Relaxed structures: P-6m2 NbN(10-10) on Fm-3m ZrB12(110)

9 cells of NbN(10-10) on 2 of ZrB12(110), with [1-219] along [1-1-2]; the film is strained by +2.3% and −1.0% in the plane and −0.3% along its normal. The learned potential PET-MAD placed the film on the substrate, for up to three pairs of terminations. DFT then relaxed up to 6 Å on each side of the interface, with the rest of the substrate held and the rest of the film rigid, and the same atoms of each slab alone.

The interface (96 B, 45 N, 45 Nb and 8 Zr atoms), relaxed in r2SCAN+rVV10:
194
Lattice="5.2242 7.3882 0 -5.2242 7.3882 0 0 0 35.84" pbc="T T F"
B -1.998 3.687 7.132
B -1.998 11.075 7.132
B 1.582 3.691 7.224
Zr -0.214 7.382 7.196
Zr 5.011 7.382 7.196
B 1.582 11.079 7.224
B 0.701 2.266 7.561
B -0.953 2.465 7.629
B -0.955 4.912 7.647
B 0.702 5.113 7.565
B 0.701 9.654 7.561
B -0.953 9.853 7.629
B -0.955 12.301 7.647
B 0.702 12.501 7.565
B -2.458 7.388 7.722
B 2.766 7.388 7.722
B -3.619 6.328 8.432
B 1.606 6.328 8.432
B -3.62 8.443 8.428
B 1.604 8.443 8.428
B 0.226 3.69 8.492
B 0.226 11.078 8.492
B -1.837 6.052 8.6
B 3.388 6.052 8.6
B -1.84 8.726 8.595
B 3.384 8.726 8.595
B -4.474 7.389 9.518
B -0.952 7.389 9.476
B 0.75 7.389 9.518
B 4.272 7.389 9.476
Zr -2.553 3.704 9.675
Zr -2.553 11.093 9.675
B 0.058 3.694 10.218
B 0.058 11.082 10.218
B -3.512 6.122 10.279
B 1.713 6.122 10.279
B -3.514 8.656 10.278
B 1.711 8.656 10.278
B -1.76 6.105 10.356
B 3.464 6.105 10.356
B -1.761 8.676 10.351
B 3.463 8.676 10.351
B 0.889 2.446 11.151
B -0.878 2.469 11.153
B -0.877 4.921 11.154
B 0.89 4.944 11.152
B -2.639 7.39 11.2
B 2.585 7.39 11.2
B 0.889 9.834 11.151
B -0.878 9.857 11.153
B -0.877 12.309 11.154
B 0.89 12.332 11.152
Zr 0.106 7.389 11.867
Zr 5.038 7.386 11.935
B 1.805 3.722 12.02
B -1.728 3.713 12.108
B -1.725 11.058 12.097
B 1.816 11.071 12.092
B -0.825 2.403 12.925
B 0.89 4.943 12.923
B -0.846 5.036 12.944
B -2.811 7.407 12.917
B 2.609 7.372 12.891
B -0.788 9.74 12.899
B 0.961 2.537 12.972
B 0.948 9.818 12.985
B -0.805 12.303 12.966
B 0.997 12.262 13.102
B -1.564 8.409 13.633
B 3.512 6.088 13.743
B -1.559 6.425 13.703
B 1.707 6.163 13.758
B 1.74 8.588 13.826
B 3.518 8.605 13.762
B -0.058 3.687 13.866
B -3.288 8.827 13.858
B -3.259 6.066 13.978
B 0.013 11.018 13.987
Zr 2.503 3.863 14.434
B -4.267 7.481 14.382
Zr -2.502 3.556 14.492
B 4.468 7.335 14.509
B 0.912 7.378 15.029
B -0.812 7.464 14.993
B -1.723 8.975 15.289
B -1.857 6.106 15.43
B 1.738 5.92 15.465
B -0.182 3.568 15.614
B 3.559 6.156 15.563
B -3.527 6.632 15.64
B 3.6 8.382 15.55
B -3.489 8.577 15.606
B 1.844 8.728 15.593
B -0.814 10.465 15.565
B 0.522 11.344 15.874
B 0.806 4.796 16.333
B -0.921 4.921 16.277
B -2.127 7.62 16.337
B 2.311 7.219 16.371
B -1.024 12.091 16.408
B -0.512 1.725 16.532
B 1.076 2.613 16.501
B 0.779 9.764 16.471
B 0.772 12.98 16.545
N -0.122 5.218 17.682
N -1.9 7.673 17.841
N -0.665 1.203 17.932
N 1.57 2.739 17.937
N 2.187 6.985 17.877
N 0.448 9.38 17.901
N -1.317 11.835 17.901
N 0.965 13.359 17.97
N -2.441 3.58 18.085
Nb 1.879 4.836 18.605
Nb -2.166 5.592 18.642
Nb 4.196 6.474 18.632
Nb 0.147 7.299 18.601
Nb -3.9 8.088 18.648
Nb -1.6 9.762 18.607
Nb -0.433 3.183 18.705
Nb 2.48 8.991 18.679
Nb 0.76 11.375 18.683
N 0.741 4.02 20.321
N 3.052 5.662 20.307
N -0.999 6.468 20.28
N -5.072 7.288 20.311
N 1.307 8.114 20.31
N -2.742 8.926 20.3
N -0.442 10.57 20.313
N -1.58 2.36 20.369
N -3.334 4.833 20.36
Nb 1.023 6.062 21.149
Nb 0.451 1.948 21.177
Nb -1.301 4.424 21.184
Nb -3.037 6.879 21.169
Nb 3.347 7.697 21.174
Nb -0.719 8.523 21.15
Nb 1.603 10.163 21.189
Nb -2.459 10.986 21.158
Nb -0.145 12.634 21.173
N -0.717 1.134 22.86
N 1.605 2.776 22.86
N -2.458 3.597 22.86
N -0.137 5.238 22.86
N -4.2 6.059 22.86
N 2.185 6.88 22.86
N -1.878 7.701 22.86
N 0.444 9.343 22.86
N -1.297 11.806 22.86
Nb -0.428 3.187 23.701
Nb 1.893 4.828 23.701
Nb -2.17 5.649 23.701
Nb 4.215 6.47 23.701
Nb 0.152 7.291 23.701
Nb -3.911 8.112 23.701
Nb 2.474 8.933 23.701
Nb -1.589 9.754 23.701
Nb 0.733 11.396 23.701
N -1.591 2.367 25.405
N 0.731 4.008 25.405
N -3.332 4.829 25.405
N 3.053 5.65 25.405
N -1.01 6.471 25.405
N -5.074 7.292 25.405
N 1.312 8.113 25.405
N -2.752 8.934 25.405
N -0.43 10.576 25.405
Nb 0.442 1.955 26.256
Nb -1.3 4.418 26.256
Nb 1.022 6.06 26.256
Nb -3.041 6.881 26.256
Nb 3.344 7.702 26.256
Nb -0.719 8.523 26.256
Nb 1.603 10.165 26.256
Nb -2.461 10.985 26.256
Nb -0.139 12.627 26.256
N -0.719 1.135 27.948
N 1.603 2.776 27.948
N -2.46 3.597 27.948
N -0.138 5.239 27.948
N -4.202 6.06 27.948
N 2.183 6.881 27.948
N -1.88 7.702 27.948
N 0.442 9.344 27.948
N -1.299 11.806 27.948
Nb -0.425 3.19 28.757
Nb 1.897 4.832 28.757
Nb -2.166 5.653 28.757
Nb 4.219 6.474 28.757
Nb 0.156 7.295 28.757
Nb -3.908 8.116 28.757
Nb 2.477 8.937 28.757
Nb -1.586 9.757 28.757
Nb 0.736 11.399 28.757

The strained slab of P-6m2 NbN(10-10) alone (45 N and 45 Nb atoms), relaxed in r2SCAN+rVV10:
90
Lattice="5.2242 7.3882 0 -5.2242 7.3882 0 0 0 24" pbc="T T F"
N -0.703 1.127 6.64
N 1.619 2.769 6.64
N -2.445 3.59 6.64
N -0.123 5.232 6.64
N -4.186 6.053 6.64
N 2.199 6.874 6.64
N -1.864 7.695 6.64
N 0.458 9.337 6.64
N -1.284 11.799 6.64
Nb -0.413 3.18 7.221
Nb 1.909 4.822 7.221
Nb -2.155 5.643 7.221
Nb 4.231 6.464 7.221
Nb 0.167 7.285 7.221
Nb -3.896 8.105 7.221
Nb 2.489 8.927 7.221
Nb -1.574 9.747 7.221
Nb 0.748 11.389 7.221
N -1.574 2.359 8.981
N 0.748 4.001 8.981
N -3.315 4.822 8.981
N 3.07 5.643 8.981
N -0.994 6.464 8.981
N -5.057 7.285 8.981
N 1.328 8.105 8.981
N -2.735 8.926 8.981
N -0.413 10.568 8.981
Nb 0.458 1.948 9.809
Nb -1.284 4.411 9.809
Nb 1.038 6.053 9.809
Nb -3.025 6.874 9.809
Nb 3.36 7.695 9.809
Nb -0.703 8.516 9.809
Nb 1.619 10.158 9.809
Nb -2.445 10.979 9.809
Nb -0.123 12.62 9.809
N -0.703 1.128 11.514
N 1.619 2.77 11.514
N -2.445 3.591 11.514
N -0.123 5.232 11.514
N -4.186 6.053 11.514
N 2.199 6.874 11.514
N -1.864 7.695 11.514
N 0.458 9.337 11.514
N -1.284 11.8 11.514
Nb -0.414 3.18 12.356
Nb 1.907 4.822 12.356
Nb -2.156 5.643 12.356
Nb 4.229 6.464 12.356
Nb 0.166 7.285 12.356
Nb -3.897 8.106 12.356
Nb 2.488 8.927 12.356
Nb -1.575 9.748 12.356
Nb 0.747 11.389 12.356
N -1.577 2.361 14.059
N 0.745 4.002 14.059
N -3.318 4.823 14.059
N 3.067 5.644 14.059
N -0.996 6.465 14.059
N -5.059 7.286 14.059
N 1.326 8.107 14.059
N -2.738 8.928 14.059
N -0.416 10.57 14.059
Nb 0.456 1.949 14.91
Nb -1.285 4.412 14.91
Nb 1.036 6.054 14.91
Nb -3.027 6.875 14.91
Nb 3.358 7.696 14.91
Nb -0.705 8.517 14.91
Nb 1.617 10.158 14.91
Nb -2.446 10.979 14.91
Nb -0.125 12.621 14.91
N -0.705 1.128 16.603
N 1.617 2.77 16.603
N -2.446 3.591 16.603
N -0.124 5.233 16.603
N -4.188 6.054 16.603
N 2.197 6.875 16.603
N -1.866 7.696 16.603
N 0.456 9.338 16.603
N -1.285 11.8 16.603
Nb -0.411 3.184 17.412
Nb 1.911 4.826 17.412
Nb -2.152 5.647 17.412
Nb 4.233 6.468 17.412
Nb 0.169 7.288 17.412
Nb -3.894 8.109 17.412
Nb 2.491 8.93 17.412
Nb -1.572 9.751 17.412
Nb 0.75 11.393 17.412

The interface (96 B, 45 N, 45 Nb and 8 Zr atoms), relaxed in r2SCAN+rVV10:
194
Lattice="5.2242 7.3882 0 -5.2242 7.3882 0 0 0 35.84" pbc="T T F"
B -1.117 2.263 6.849
B -1.119 5.123 6.846
B -1.117 9.652 6.849
B -1.119 12.511 6.846
B -0.446 3.695 7.101
B -0.446 11.083 7.101
B -1.921 6.417 7.406
B 3.304 6.417 7.406
B -1.92 8.357 7.402
B 3.304 8.357 7.402
B -0.65 7.388 8.187
B 4.574 7.388 8.187
B -4.153 7.389 8.299
B 1.071 7.389 8.299
Zr -2.484 3.701 8.474
Zr -2.484 11.089 8.474
B -0.038 3.696 8.827
B -3.273 6.047 8.791
B 1.951 6.047 8.791
B -3.273 8.732 8.79
B 1.951 8.732 8.79
B -0.038 11.084 8.827
B -1.61 6.194 9.122
B 3.614 6.194 9.122
B -1.61 8.585 9.117
B 3.615 8.585 9.117
B 1.005 2.566 9.708
B 1.003 4.825 9.711
B 1.004 9.955 9.708
B 1.003 12.213 9.711
B -0.775 2.428 9.891
B -0.775 4.963 9.893
B -2.755 7.39 9.87
B 2.47 7.39 9.87
B -0.775 9.817 9.891
B -0.775 12.351 9.893
B -1.697 3.695 10.778
B 1.839 3.695 10.787
B -1.697 11.083 10.778
B 1.839 11.083 10.787
Zr -0.106 7.393 10.916
Zr 5.118 7.393 10.916
B -0.856 2.434 11.644
B 0.891 2.42 11.556
B -0.857 4.954 11.646
B 0.891 4.969 11.556
B -2.664 7.388 11.561
B 2.561 7.388 11.561
B -0.856 9.822 11.644
B 0.891 9.808 11.556
B -0.857 12.342 11.646
B 0.89 12.357 11.556
B -3.531 6.173 12.358
B -1.748 8.623 12.445
B 3.479 8.611 12.395
B -3.499 8.67 12.441
B -1.76 6.131 12.491
B 1.706 6.142 12.489
B 3.465 6.118 12.476
B 1.73 8.67 12.54
B 0.068 11.059 12.521
B 0.037 3.707 12.551
Zr 2.573 3.64 13.228
Zr -2.475 3.707 13.157
B -4.398 7.426 13.263
B -0.865 7.387 13.348
B 4.352 7.382 13.3
B 0.804 7.391 13.378
B -3.47 6.168 14.06
B 3.393 8.649 14.118
B -3.527 8.624 14.223
B 0.139 11.008 14.21
B 0.089 3.726 14.276
B -1.712 6.155 14.307
B 1.717 6.21 14.35
B 3.5 6.181 14.294
B -1.786 8.583 14.273
B 1.619 8.557 14.417
B 0.869 12.414 14.808
B -0.893 2.378 14.928
B -1.028 9.878 15
B 0.828 2.365 15.128
B -0.874 12.322 15.067
B 0.958 4.968 15.205
B -2.71 7.31 15.213
B -0.823 4.994 15.271
B 2.666 7.44 15.287
B 0.655 9.737 15.392
B 1.731 11.112 15.537
Zr 0.03 0.075 15.573
B -1.828 3.543 15.727
Zr -0.146 7.36 15.736
B -1.804 11.132 15.956
B 1.154 12.44 16.474
B -1.171 2.206 16.672
B 1.871 3.784 16.664
B -0.763 9.823 16.683
B 0.912 2.194 16.806
B 0.355 5.162 16.788
B -3.222 6.627 16.788
B 3.139 8.093 16.853
B 0.814 10.767 16.941
B -0.559 12.117 16.858
B -1.22 4.478 16.963
N -1.123 8.887 17.842
N 0.515 6.251 17.925
N -0.113 2.274 17.991
N -3.565 7.152 18.116
N 2.153 3.898 18.199
N -0.754 12.807 18.171
N -1.819 4.705 18.26
N 2.808 7.881 18.264
N 1.145 10.364 18.308
Nb -1.554 6.772 18.822
Nb -3.319 9.2 18.842
Nb 2.51 5.87 18.916
Nb 4.83 7.522 18.881
Nb 0.802 8.331 18.869
Nb 3.121 9.975 18.922
Nb -0.961 10.795 18.939
Nb 1.371 12.481 18.91
Nb 0.171 4.286 18.968
N -0.378 7.548 20.533
N -0.964 3.421 20.604
N 1.366 5.087 20.606
N -2.702 5.914 20.572
N 3.685 6.699 20.582
N -4.446 8.352 20.553
N 1.953 9.165 20.596
N -2.111 9.994 20.579
N 0.206 11.642 20.597
Nb 1.079 3.009 21.43
Nb -0.673 5.497 21.428
Nb 1.651 7.128 21.427
Nb -2.405 7.945 21.408
Nb 3.978 8.758 21.427
Nb -0.085 9.585 21.427
Nb 2.234 11.232 21.433
Nb -1.827 12.047 21.437
Nb 0.495 13.694 21.425
N -0.087 2.2 23.118
N 2.235 3.842 23.118
N -1.829 4.663 23.118
N 0.493 6.304 23.118
N -3.57 7.125 23.118
N 2.815 7.946 23.118
N -1.248 8.767 23.118
N 1.074 10.409 23.118
N -0.668 12.872 23.118
Nb 0.202 4.253 23.96
Nb 2.523 5.894 23.96
Nb -1.54 6.715 23.96
Nb 4.845 7.536 23.96
Nb 0.782 8.357 23.96
Nb -3.281 9.178 23.96
Nb 3.104 9.999 23.96
Nb -0.959 10.82 23.96
Nb 1.362 12.462 23.96
N -0.961 3.433 25.663
N 1.361 5.074 25.663
N -2.702 5.895 25.663
N 3.683 6.716 25.663
N -0.38 7.537 25.663
N -4.444 8.358 25.663
N 1.942 9.179 25.663
N -2.122 10 25.663
N 0.2 11.642 25.663
Nb 1.072 3.022 26.514
Nb -0.67 5.484 26.514
Nb 1.652 7.126 26.514
Nb -2.411 7.947 26.514
Nb 3.974 8.768 26.514
Nb -0.089 9.589 26.514
Nb 2.233 11.231 26.514
Nb -1.831 12.052 26.514
Nb 0.491 13.693 26.514
N -0.089 2.2 28.207
N 2.233 3.842 28.207
N -1.83 4.663 28.207
N 0.491 6.305 28.207
N -3.572 7.126 28.207
N 2.813 7.947 28.207
N -1.25 8.768 28.207
N 1.072 10.41 28.207
N -0.669 12.872 28.207
Nb 0.205 4.256 29.016
Nb 2.527 5.898 29.016
Nb -1.536 6.719 29.016
Nb 4.849 7.54 29.016
Nb 0.786 8.361 29.016
Nb -3.278 9.182 29.016
Nb 3.107 10.003 29.016
Nb -0.956 10.823 29.016
Nb 1.366 12.465 29.016

The interface (96 B, 45 N, 45 Nb and 8 Zr atoms), relaxed in r2SCAN+rVV10:
194
Lattice="5.2242 7.3882 0 -5.2242 7.3882 0 0 0 35.84" pbc="T T F"
B 0.955 2.855 6.896
B 0.957 4.536 6.898
B -3.035 7.387 6.926
B 2.189 7.387 6.926
B 0.955 10.243 6.896
B 0.957 11.924 6.898
B -0.582 2.159 6.953
B -0.583 5.229 6.956
B -0.582 9.548 6.953
B -0.583 12.617 6.956
B -1.657 6.423 7.337
B 3.567 6.423 7.337
B -1.656 8.355 7.341
B 3.568 8.355 7.341
B -0.351 3.694 7.644
B -3.436 5.909 7.585
B 1.788 5.909 7.585
B -3.439 8.864 7.58
B 1.785 8.864 7.58
B -0.351 11.082 7.644
B -4.25 7.387 8.283
B 0.974 7.387 8.283
B -0.729 7.387 8.463
B 4.495 7.387 8.463
Zr -2.586 3.698 8.699
Zr -2.586 11.086 8.699
B -3.466 6.097 9.345
B -1.708 6.145 9.291
B 1.758 6.097 9.345
B 3.516 6.145 9.291
B -1.706 8.631 9.293
B 3.518 8.631 9.293
B -3.467 8.678 9.344
B 1.757 8.678 9.344
B -0.104 3.696 9.357
B -0.104 11.084 9.357
B -0.888 2.402 10.209
B 0.881 2.46 10.185
B 0.88 4.931 10.189
B -0.891 4.986 10.208
B -2.626 7.388 10.198
B 2.598 7.388 10.198
B -0.888 9.79 10.209
B 0.882 9.848 10.185
B 0.88 12.319 10.189
B -0.891 12.374 10.208
Zr 0 0 11.081
B -1.773 3.694 11.081
B 1.772 3.694 11.081
Zr 0 7.388 11.081
B -1.773 11.082 11.081
B 1.773 11.082 11.081
B 0.866 4.968 11.947
B -2.651 7.347 11.893
B 2.583 7.432 11.907
B -0.924 9.754 11.942
B -0.909 2.434 11.979
B 0.87 2.426 11.955
B -0.906 4.965 11.969
B 0.855 9.861 11.972
B 0.855 12.296 11.985
B -0.93 12.402 11.954
B -0.008 3.703 12.813
B -3.522 6.09 12.824
B -1.738 6.122 12.839
B 1.694 6.177 12.77
B 3.452 6.166 12.846
B -3.52 8.608 12.79
B -1.748 8.581 12.811
B 1.703 8.705 12.834
B 3.479 8.66 12.845
B -0.149 11.07 12.777
Zr -2.503 3.71 13.576
Zr 2.469 3.692 13.579
B -4.382 7.348 13.722
B -0.841 7.359 13.723
B 0.861 7.44 13.739
B 4.38 7.421 13.711
B -0.262 11.105 14.413
B 0.056 3.68 14.474
B 1.713 6.092 14.546
B -3.432 8.6 14.606
B -1.703 8.599 14.636
B -1.708 6.037 14.699
B -3.491 6.054 14.678
B 3.448 6.307 14.704
B 3.465 8.608 14.719
B 1.672 8.823 14.683
B 0.857 2.408 15.279
B -0.887 12.407 15.271
B 1.01 4.84 15.44
B 0.751 10.14 15.433
B 0.787 12.149 15.369
B -0.81 2.432 15.488
B -2.593 7.338 15.54
B 2.335 7.427 15.51
B -1.08 9.954 15.478
B -0.763 4.836 15.567
Zr -0.032 7.332 16.017
Zr -5.137 7.416 16.148
B -0.887 3.531 16.787
B 1.925 4.318 16.804
B -2.062 10.465 16.816
B 0.575 11.243 16.787
N 1.593 4.872 18.14
N 4.037 6.595 18.089
N -4.268 8.162 18.117
N -1.843 9.854 18.149
N -0.739 3.302 18.177
N -0.124 7.374 18.156
N 0.467 11.445 18.171
N -2.49 5.687 18.278
N 2.208 9.051 18.27
Nb 1.345 2.818 18.834
Nb 1.928 6.997 18.759
Nb -2.18 7.739 18.757
Nb -1.604 11.924 18.834
Nb -0.454 5.339 18.858
Nb 4.202 8.589 18.882
Nb 0.194 9.393 18.879
Nb 2.48 11.063 18.927
Nb 0.76 13.534 18.904
N 0.164 2.035 20.548
N 2.482 3.676 20.542
N 0.742 6.137 20.518
N -1.001 8.597 20.526
N -1.57 4.495 20.579
N -3.327 6.974 20.567
N 3.071 7.766 20.559
N 1.311 10.242 20.583
N -0.424 12.706 20.558
Nb 0.456 4.085 21.387
Nb 2.771 5.728 21.382
Nb -1.29 6.554 21.388
Nb 5.094 7.371 21.411
Nb 1.032 8.183 21.389
Nb -3.03 9.011 21.381
Nb 3.356 9.825 21.417
Nb -0.716 10.654 21.391
Nb 1.61 12.301 21.42
N -0.709 3.264 23.093
N 1.613 4.906 23.093
N -2.45 5.727 23.093
N 3.935 6.548 23.093
N -0.128 7.368 23.093
N -4.192 8.189 23.093
N 2.194 9.01 23.093
N -1.87 9.831 23.093
N 0.452 11.473 23.093
Nb 1.321 2.854 23.934
Nb -0.42 5.317 23.934
Nb 1.902 6.958 23.934
Nb -2.162 7.779 23.934
Nb 4.224 8.6 23.934
Nb 0.16 9.421 23.934
Nb 2.482 11.063 23.934
Nb -1.581 11.884 23.934
Nb 0.741 13.526 23.934
N 0.159 2.034 25.638
N 2.481 3.676 25.638
N -1.582 4.497 25.638
N 0.74 6.138 25.638
N -3.324 6.959 25.638
N 3.061 7.78 25.638
N -1.002 8.601 25.638
N 1.32 10.243 25.638
N -0.422 12.706 25.638
Nb 0.45 4.085 26.489
Nb 2.772 5.727 26.489
Nb -1.291 6.548 26.489
Nb 5.094 7.369 26.489
Nb 1.031 8.19 26.489
Nb -3.033 9.011 26.489
Nb 3.353 9.832 26.489
Nb -0.711 10.653 26.489
Nb 1.611 12.295 26.489
N -0.711 3.264 28.181
N 1.611 4.906 28.181
N -2.452 5.727 28.181
N 3.933 6.548 28.181
N -0.13 7.369 28.181
N -4.193 8.19 28.181
N 2.192 9.011 28.181
N -1.871 9.832 28.181
N 0.45 11.474 28.181
Nb 1.325 2.857 28.991
Nb -0.417 5.32 28.991
Nb 1.905 6.962 28.991
Nb -2.158 7.783 28.991
Nb 4.227 8.604 28.991
Nb 0.164 9.425 28.991
Nb 2.486 11.066 28.991
Nb -1.578 11.887 28.991
Nb 0.744 13.529 28.991
